Relaxed crystal structures

ScNi4Si3 (P63/mmc), relaxed in r2SCAN:
{"group": "P6_3/mmc", "cell": {"a": 3.917, "c": 14.65}, "sites": [["Sc", "2c", "1/3", "2/3", 0.25], ["Ni", "4e", 0, 0, 0.1541], ["Ni", "4f", "1/3", "2/3", 0.0542], ["Si", "2a", 0, 0, 0], ["Si", "4f", "1/3", "2/3", 0.6187]]}

ScNi4Si3 (P4/mmm), relaxed in r2SCAN:
{"group": "P4/mmm", "cell": {"a": 3.738, "c": 7.492}, "sites": [["Sc", "1a", 0, 0, 0], ["Ni", "4i", 0, 0.5, 0.3237], ["Si", "2h", 0.5, 0.5, 0.154], ["Si", "1b", 0, 0, 0.5]]}

ScNi4Si3 (P21/m), relaxed in r2SCAN:
{"group": "P2_1/m", "cell": {"a": 8.418, "b": 3.677, "c": 6.707, "beta": 101.31}, "sites": [["Sc", "2e", 0.2328, 0.25, 0.293], ["Si", "2e", 0.9814, 0.75, 0.2434], ["Ni", "2e", 0.1072, 0.75, 0.9682], ["Ni", "2e", 0.0923, 0.75, 0.5858], ["Si", "2e", 0.3939, 0.75, 0.0531], ["Si", "2e", 0.3578, 0.75, 0.6323], ["Ni", "2e", 0.3026, 0.25, 0.8469], ["Ni", "2e", 0.4939, 0.75, 0.3792]]}

ScNi4Si3 (Cmc21), relaxed in r2SCAN:
{"group": "Cmc2_1", "cell": {"a": 3.711, "b": 72.18, "c": 7.578}, "sites": [["Sc", "4a", 0, 0, 0.387], ["Sc", "4a", 0, 0.5669, 0.1373], ["Sc", "4a", 0, 0.5669, 0.6365], ["Sc", "4a", 0, 0.1335, 0.39], ["Sc", "4a", 0, 0.1336, 0.8862], ["Si", "4a", 0, 0.516, 0.1374], ["Si", "4a", 0, 0.5161, 0.6371], ["Si", "4a", 0, 0.0507, 0.387], ["Si", "4a", 0, 0.0507, 0.887], ["Si", "4a", 0, 0.0829, 0.3876], ["Si", "4a", 0, 0.0828, 0.8863], ["Si", "4a", 0, 0.6171, 0.1367], ["Si", "4a", 0, 0.6181, 0.637], ["Si", "4a", 0, 0.649, 0.1348], ["Si", "4a", 0, 0.6504, 0.6364], ["Ni", "4a", 0, 0.0336, 0.137], ["Ni", "4a", 0, 0.0337, 0.6372], ["Ni", "4a", 0, 0.5332, 0.3872], ["Ni", "4a", 0, 0.5331, 0.8872], ["Ni", "4a", 0, 0.0997, 0.1363], ["Ni", "4a", 0, 0.1, 0.6374], ["Ni", "4a", 0, 0.6006, 0.3893], ["Ni", "4a", 0, 0.6005, 0.8842], ["Ni", "4a", 0, 0.1657, 0.1637], ["Ni", "4a", 0, 0.1722, 0.636], ["Ni", "4a", 0, 0.6657, 0.3845], ["Ni", "4a", 0, 0.6657, 0.8875], ["Si", "4a", 0, 0.1847, 0.9339], ["Si", "4a", 0, 0.6917, 0.5313], ["Ni", "4a", 0, 0.6893, 0.1316], ["Ni", "4a", 0, 0.6991, 0.8141], ["Ni", "4a", 0, 0.1954, 0.3569], ["Ni", "4a", 0, 0.2142, 1.0751], ["Si", "4a", 0, 0.2184, 0.7619], ["Si", "4a", 0, 0.7172, 0.2677], ["Ni", "4a", 0, 0.7228, 0.5821], ["Ni", "4a", 0, 0.7314, 0.9086], ["Ni", "4a", 0, 0.2338, 0.3641], ["Ni", "4a", 0, 0.2493, 0.6825], ["Si", "4a", 0, 0.2472, 0.997]]}

ScNi4Si3 (Cm), relaxed in r2SCAN:
{"group": "Cm", "cell": {"a": 32.717, "b": 3.664, "c": 6.705, "beta": 95.79}, "sites": [["Sc", "2a", 0, 0, 0.25], ["Sc", "2a", 0.0108, 0, 0.7605], ["Si", "2a", 0.0446, 0.5, 0.0327], ["Si", "2a", 0.0398, 0.5, 0.5107], ["Ni", "2a", 0.0898, 0.5, 0.299], ["Ni", "2a", 0.086, 0.5, 0.7887], ["Ni", "2a", 0.0892, 0, 0.0484], ["Ni", "2a", 0.079, 0, 0.5333], ["Si", "2a", 0.1319, 0, 0.3459], ["Si", "2a", 0.1298, 0, 0.787], ["Ni", "2a", 0.1502, 0.5, 0.5823], ["Sc", "2a", 0.1637, 0.5, 0.0796], ["Ni", "2a", 0.1991, 0, 0.4055], ["Ni", "2a", 0.1982, 0, 0.7998], ["Si", "2a", 0.2296, 0, 0.1173], ["Si", "2a", 0.2198, 0.5, 0.6133], ["Ni", "2a", 0.2534, 0.5, 0.3263], ["Ni", "2a", 0.2532, 0.5, 0.933], ["Ni", "2a", 0.2646, 0, 0.636], ["Si", "2a", 0.2999, 0, 0.3664], ["Si", "2a", 0.2998, 0, 0.9399], ["Ni", "2a", 0.3208, 0.5, 0.1634], ["Sc", "2a", 0.3329, 0.5, 0.6692], ["Ni", "2a", 0.3681, 0, 0.3823], ["Ni", "2a", 0.368, 0, 0.991], ["Si", "2a", 0.399, 0, 0.7028], ["Si", "2a", 0.3902, 0.5, 0.1964], ["Ni", "2a", 0.4243, 0.5, 0.5187], ["Ni", "2a", 0.425, 0.5, 0.9098], ["Ni", "2a", 0.433, 0, 0.2174], ["Si", "2a", 0.4676, 0, 0.5176], ["Si", "2a", 0.4695, 0, 0.9577]]}

ScNi4Si3 (Amm2), relaxed in r2SCAN:
{"group": "Amm2", "cell": {"a": 3.641, "b": 6.551, "c": 83.506}, "sites": [["Sc", "2a", 0, 0.5, 0], ["Si", "4e", 0.5, 0.1903, 0], ["Sc", "2a", 0, 0, 0.0188], ["Ni", "4e", 0.5, 0.3037, 0.0265], ["Si", "2a", 0, 0.5, 0.0344], ["Si", "2b", 0.5, 0, 0.0419], ["Ni", "4d", 0, 0.2045, 0.0496], ["Ni", "2b", 0.5, 0.5, 0.053], ["Si", "4e", 0.5, 0.216, 0.068], ["Ni", "2a", 0, 0, 0.076], ["Sc", "2a", 0, 0.5, 0.0808], ["Ni", "4e", 0.5, 0.1958, 0.0945], ["Si", "2a", 0, 0, 0.1032], ["Si", "2b", 0.5, 0.5, 0.1067], ["Ni", "4d", 0, 0.3028, 0.1166], ["Ni", "2b", 0.5, 0, 0.1207], ["Si", "4e", 0.5, 0.289, 0.1349], ["Ni", "2a", 0, 0.5, 0.1432], ["Sc", "2a", 0, 0, 0.1477], ["Ni", "4e", 0.5, 0.3048, 0.1616], ["Si", "2a", 0, 0.5, 0.1704], ["Si", "2b", 0.5, 0, 0.1737], ["Ni", "4d", 0, 0.197, 0.1837], ["Ni", "2b", 0.5, 0.5, 0.1879], ["Si", "4e", 0.5, 0.2116, 0.2021], ["Ni", "2a", 0, 0, 0.2103], ["Sc", "2a", 0, 0.5, 0.2152], ["Ni", "4e", 0.5, 0.1959, 0.2287], ["Si", "2a", 0, 0, 0.2375], ["Si", "2b", 0.5, 0.5, 0.2413], ["Ni", "4d", 0, 0.3038, 0.2512], ["Ni", "2b", 0.5, 0, 0.2545], ["Si", "4e", 0.5, 0.2771, 0.2689], ["Sc", "2a", 0, 0, 0.2836], ["Sc", "2a", 0, 0.5, 0.2836], ["Si", "4e", 0.5, 0.2772, 0.2983], ["Sc", "2a", 0, 0, 0.9812], ["Ni", "4e", 0.5, 0.3037, 0.9735], ["Si", "2a", 0, 0.5, 0.9656], ["Si", "2b", 0.5, 0, 0.9581], ["Ni", "4d", 0, 0.2045, 0.9504], ["Ni", "2b", 0.5, 0.5, 0.947], ["Si", "4e", 0.5, 0.216, 0.932], ["Ni", "2a", 0, 0, 0.924], ["Sc", "2a", 0, 0.5, 0.9192], ["Ni", "4e", 0.5, 0.1959, 0.9055], ["Si", "2a", 0, 0, 0.8968], ["Si", "2b", 0.5, 0.5, 0.8933], ["Ni", "4d", 0, 0.3028, 0.8834], ["Ni", "2b", 0.5, 0, 0.8793], ["Si", "4e", 0.5, 0.2884, 0.8651], ["Ni", "2a", 0, 0.5, 0.8568], ["Sc", "2a", 0, 0, 0.8519], ["Ni", "4e", 0.5, 0.3042, 0.8384], ["Si", "2a", 0, 0.5, 0.8296], ["Si", "2b", 0.5, 0, 0.8259], ["Ni", "4d", 0, 0.1961, 0.8159], ["Ni", "2b", 0.5, 0.5, 0.8126]]}

ScNi4Si3 (Amm2), relaxed in r2SCAN:
{"group": "Amm2", "cell": {"a": 6.514, "b": 3.648, "c": 84.424}, "sites": [["Sc", "2b", 0.5, 0, 0], ["Si", "4c", 0.1934, 0.5, 0], ["Sc", "2a", 0, 0, 0.0182], ["Ni", "4c", 0.3054, 0.5, 0.0265], ["Si", "2a", 0, 0.5, 0.0408], ["Si", "2b", 0.5, 0, 0.0346], ["Ni", "4c", 0.1961, 0, 0.0481], ["Sc", "2b", 0.5, 0.5, 0.0607], ["Ni", "2a", 0, 0.5, 0.0671], ["Si", "4c", 0.2147, 0, 0.0747], ["Ni", "2b", 0.5, 0, 0.0892], ["Ni", "4c", 0.1978, 0.5, 0.093], ["Si", "2a", 0, 0, 0.1028], ["Si", "2b", 0.5, 0.5, 0.1064], ["Ni", "4c", 0.3044, 0, 0.1151], ["Sc", "2a", 0, 0.5, 0.1286], ["Ni", "2b", 0.5, 0.5, 0.1333], ["Si", "4c", 0.289, 0, 0.1414], ["Ni", "2a", 0, 0, 0.1556], ["Ni", "4c", 0.3028, 0.5, 0.1596], ["Si", "2b", 0.5, 0, 0.1696], ["Si", "2a", 0, 0.5, 0.1729], ["Ni", "4c", 0.1954, 0, 0.1816], ["Sc", "2b", 0.5, 0.5, 0.1953], ["Ni", "2a", 0, 0.5, 0.1998], ["Si", "4c", 0.2112, 0, 0.208], ["Ni", "2b", 0.5, 0, 0.2222], ["Ni", "4c", 0.2007, 0.5, 0.226], ["Si", "2a", 0, 0, 0.235], ["Si", "2b", 0.5, 0.5, 0.241], ["Ni", "4c", 0.3021, 0, 0.2474], ["Sc", "2a", 0, 0.5, 0.2604], ["Ni", "2b", 0.5, 0.5, 0.2777], ["Si", "4c", 0.2924, 0, 0.2736], ["Sc", "2a", 0, 0, 0.9818], ["Ni", "4c", 0.3053, 0.5, 0.9734], ["Si", "2a", 0, 0.5, 0.9592], ["Si", "2b", 0.5, 0, 0.9653], ["Ni", "4c", 0.1961, 0, 0.9519], ["Sc", "2b", 0.5, 0.5, 0.9393], ["Ni", "2a", 0, 0.5, 0.9329], ["Si", "4c", 0.2148, 0, 0.9253], ["Ni", "2b", 0.5, 0, 0.9108], ["Ni", "4c", 0.1977, 0.5, 0.907], ["Si", "2a", 0, 0, 0.8972], ["Si", "2b", 0.5, 0.5, 0.8936], ["Ni", "4c", 0.3041, 0, 0.8849], ["Sc", "2a", 0, 0.5, 0.8713], ["Ni", "2b", 0.5, 0.5, 0.8668], ["Si", "4c", 0.2887, 0, 0.8586], ["Ni", "2a", 0, 0, 0.8443], ["Ni", "4c", 0.2993, 0.5, 0.8406], ["Si", "2b", 0.5, 0, 0.8316], ["Si", "2a", 0, 0.5, 0.8256], ["Ni", "4c", 0.198, 0, 0.8192], ["Sc", "2b", 0.5, 0.5, 0.8061], ["Ni", "2a", 0, 0.5, 0.7888], ["Si", "4c", 0.2074, 0, 0.7929]]}

ScNi4Si3 (Cmcm), relaxed in r2SCAN:
{"group": "Cmcm", "cell": {"a": 3.636, "b": 84.169, "c": 6.514}, "sites": [["Sc", "4c", 0, 0.011, 0.75], ["Si", "8f", 0.5, 0.0126, 0.4332], ["Sc", "4c", 0, 0.0308, 0.25], ["Ni", "8f", 0.5, 0.0384, 0.5532], ["Si", "4c", 0, 0.0458, 0.75], ["Si", "4c", 0.5, 0.0538, 0.25], ["Ni", "8f", 0, 0.0614, 0.4556], ["Ni", "4c", 0.5, 0.0646, 0.75], ["Si", "8f", 0.5, 0.0796, 0.4656], ["Ni", "4c", 0, 0.0876, 0.25], ["Sc", "4c", 0, 0.0923, 0.75], ["Ni", "8f", 0.5, 0.1059, 0.4459], ["Si", "4c", 0, 0.1146, 0.25], ["Si", "4c", 0.5, 0.1181, 0.75], ["Ni", "8f", 0, 0.1281, 0.5525], ["Ni", "4c", 0.5, 0.132, 0.25], ["Si", "8f", 0.5, 0.1463, 0.5389], ["Ni", "4c", 0, 0.1545, 0.75], ["Sc", "4c", 0, 0.1591, 0.25], ["Ni", "8f", 0.5, 0.1728, 0.5544], ["Si", "4c", 0, 0.1815, 0.75], ["Si", "4c", 0.5, 0.1849, 0.25], ["Ni", "8f", 0, 0.195, 0.4477], ["Ni", "4c", 0.5, 0.1989, 0.75], ["Si", "8f", 0.5, 0.2132, 0.4606], ["Ni", "4c", 0, 0.2214, 0.25], ["Sc", "4c", 0, 0.2261, 0.75], ["Ni", "8f", 0.5, 0.2398, 0.4416], ["Si", "4c", 0.5, 0.2514, 0.75]]}

ScNi4Si3 (Cm), relaxed in r2SCAN:
{"group": "Cm", "cell": {"a": 26.036, "b": 3.623, "c": 6.509, "beta": 100.77}, "sites": [["Sc", "2a", 0.0654, 0, 0.033], ["Sc", "2a", 0.9432, 0, 0.3145], ["Si", "2a", 0.0311, 0.5, 0.3289], ["Si", "2a", 0.9762, 0.5, 1.0091], ["Si", "2a", 0.0064, 0.5, 0.6758], ["Ni", "2a", 0.0481, 0, 0.5472], ["Ni", "2a", 0.9624, 0, 0.791], ["Ni", "2a", 0.1161, 0.5, 0.371], ["Ni", "2a", 0.1047, 0.5, 0.7551], ["Si", "2a", 0.1376, 0, 0.5869], ["Si", "2a", 0.1502, 0.5, 0.0865], ["Ni", "2a", 0.1845, 0, 0.3189], ["Ni", "2a", 0.1825, 0, 0.9204], ["Ni", "2a", 0.1963, 0.5, 0.637], ["Si", "2a", 0.2441, 0.5, 0.3814], ["Si", "2a", 0.2429, 0.5, 0.9607], ["Ni", "2a", 0.2706, 0, 0.1889], ["Sc", "2a", 0.2865, 0, 0.7036], ["Ni", "2a", 0.3322, 0.5, 0.4356], ["Ni", "2a", 0.3297, 0.5, 1.0502], ["Si", "2a", 0.3713, 0.5, 0.7682], ["Ni", "2a", 0.8912, 0.5, 0.9751], ["Ni", "2a", 0.9045, 0.5, 0.5994], ["Si", "2a", 0.8603, 0.5, 0.2686]]}

Sc4Ni18Si13 (C2/m), no spin, relaxed in r2SCAN:
{"group": "C2/m", "cell": {"a": 36.992, "b": 3.603, "c": 6.517, "beta": 92.97}, "sites": [["Sc", "4i", 0.0423, 0, 0.1966], ["Si", "4i", 0.0187, 0.5, 0.8657], ["Si", "2d", 0, 0.5, 0.5], ["Ni", "4i", 0.03, 0, 0.6612], ["Ni", "4i", 0.0775, 0.5, 0.9056], ["Ni", "4i", 0.0696, 0.5, 0.5107], ["Si", "4i", 0.0922, 0, 0.7093], ["Si", "4i", 0.1009, 0.5, 0.2231], ["Ni", "4i", 0.1247, 0, 0.0232], ["Ni", "4i", 0.1238, 0, 0.4198], ["Ni", "4i", 0.1331, 0.5, 0.716], ["Si", "4i", 0.1657, 0.5, 0.0175], ["Si", "4i", 0.1659, 0.5, 0.4378], ["Ni", "4i", 0.1847, 0, 0.2347], ["Sc", "4i", 0.1952, 0, 0.7359], ["Ni", "4i", 0.2264, 0.5, 0.051], ["Ni", "4i", 0.2264, 0.5, 0.4356], ["Si", "4i", 0.2531, 0.5, 0.7513]]}

ScNi4Si3 (Pmmn), relaxed in r2SCAN:
{"group": "Pmmn", "origin": 2, "cell": {"a": 3.77, "b": 10.354, "c": 5.063}, "sites": [["Sc", "2a", 0.25, 0.25, 0.0351], ["Ni", "4e", 0.25, 0.1259, 0.529], ["Ni", "4e", 0.25, 0.5476, 0.1651], ["Si", "2b", 0.25, 0.75, 0.383], ["Si", "4e", 0.25, 0.5719, 0.7241]]}

Sc2Ni2Si3 (Cmcm), no spin, relaxed in r2SCAN:
{"group": "Cmcm", "cell": {"a": 3.865, "b": 16.506, "c": 6.427}, "sites": [["Sc", "4c", 0, 0.051, 0.75], ["Si", "8f", 0.5, 0.0654, 0.4347], ["Sc", "4c", 0, 0.1571, 0.25], ["Ni", "8f", 0.5, 0.1962, 0.553], ["Si", "4c", 0.5, 0.2762, 0.25]]}
